Relaxed surfaces of MoAs2 (C2/m)

Miller indices refer to the conventional cell with roughly a = 9.1 Å, b = 3.3 Å, c = 7.7 Å, beta = 119.4°. A slab's termination, or an adsorbate's site, needn't be the most stable one. Unless it was free, the lattice is the bulk crystal's, which may come from another functional.

A (010) slab (20 As and 10 Mo atoms), relaxed in RPBE:
30
Lattice="7.8021 0 0 3.3252 8.0281 0 0 0 22.955" pbc="T T F"
As 3.213 1.886 7.17
As 6.763 3.306 7.456
Mo 0.728 1.462 7.551
As 8.902 5.492 8.759
As 4.603 7.321 8.93
As 6.578 0.809 9.004
Mo 4.706 2.736 9.03
As 1.936 3.07 8.997
Mo 6.378 5.194 9.13
As 3.487 1.171 10.594
As 4.253 4.781 10.589
As 7.63 6.844 10.632
Mo 10.282 6.824 10.646
Mo 0.879 1.23 10.674
As 6.826 3.214 10.692
As 6.539 0.8 12.263
Mo 4.684 2.784 12.281
Mo 6.409 5.218 12.309
As 9.061 5.198 12.323
As 2.077 2.843 12.361
As 4.636 7.261 12.366
Mo 10.313 6.848 13.825
Mo 0.857 1.278 13.925
As 3.628 0.944 13.958
As 6.788 3.205 13.951
As 4.285 4.721 14.025
As 7.788 6.55 14.196
Mo 4.835 2.552 15.404
As 6.603 0.708 15.499
As 2.351 2.128 15.785

A (010) slab with OH added as an adsorbate (20 As, 1 H, 10 Mo and 1 O atoms), relaxed in RPBE with the first 15 atoms held:
32
Lattice="7.8021 0 0 3.3252 8.0281 0 0 0 22.955" pbc="T T F"
As 3.213 1.886 5.92
As 6.763 3.306 6.206
Mo 0.728 1.462 6.301
As 8.902 5.492 7.509
As 1.936 3.07 7.747
As 4.603 7.321 7.68
As 6.578 0.809 7.754
Mo 4.706 2.736 7.78
Mo 6.378 5.194 7.88
As 3.487 1.171 9.344
As 4.253 4.781 9.339
Mo 0.879 1.23 9.424
As 6.826 3.214 9.442
As 7.63 6.844 9.382
Mo 10.282 6.824 9.396
As 6.528 0.805 11.01
Mo 4.69 2.783 11.01
As 2.084 2.847 11.107
Mo 6.403 5.223 11.056
As 9.048 5.201 11.072
As 4.636 7.255 11.115
Mo 0.868 1.273 12.643
Mo 10.289 6.859 12.575
As 6.766 3.194 12.715
As 3.61 0.989 12.755
As 4.291 4.699 12.769
As 7.769 6.589 12.932
As 6.636 0.715 14.239
Mo 4.864 2.66 14.302
As 2.281 2.066 14.559
O 5.114 3.256 16.105
H 4.49 3.862 16.542
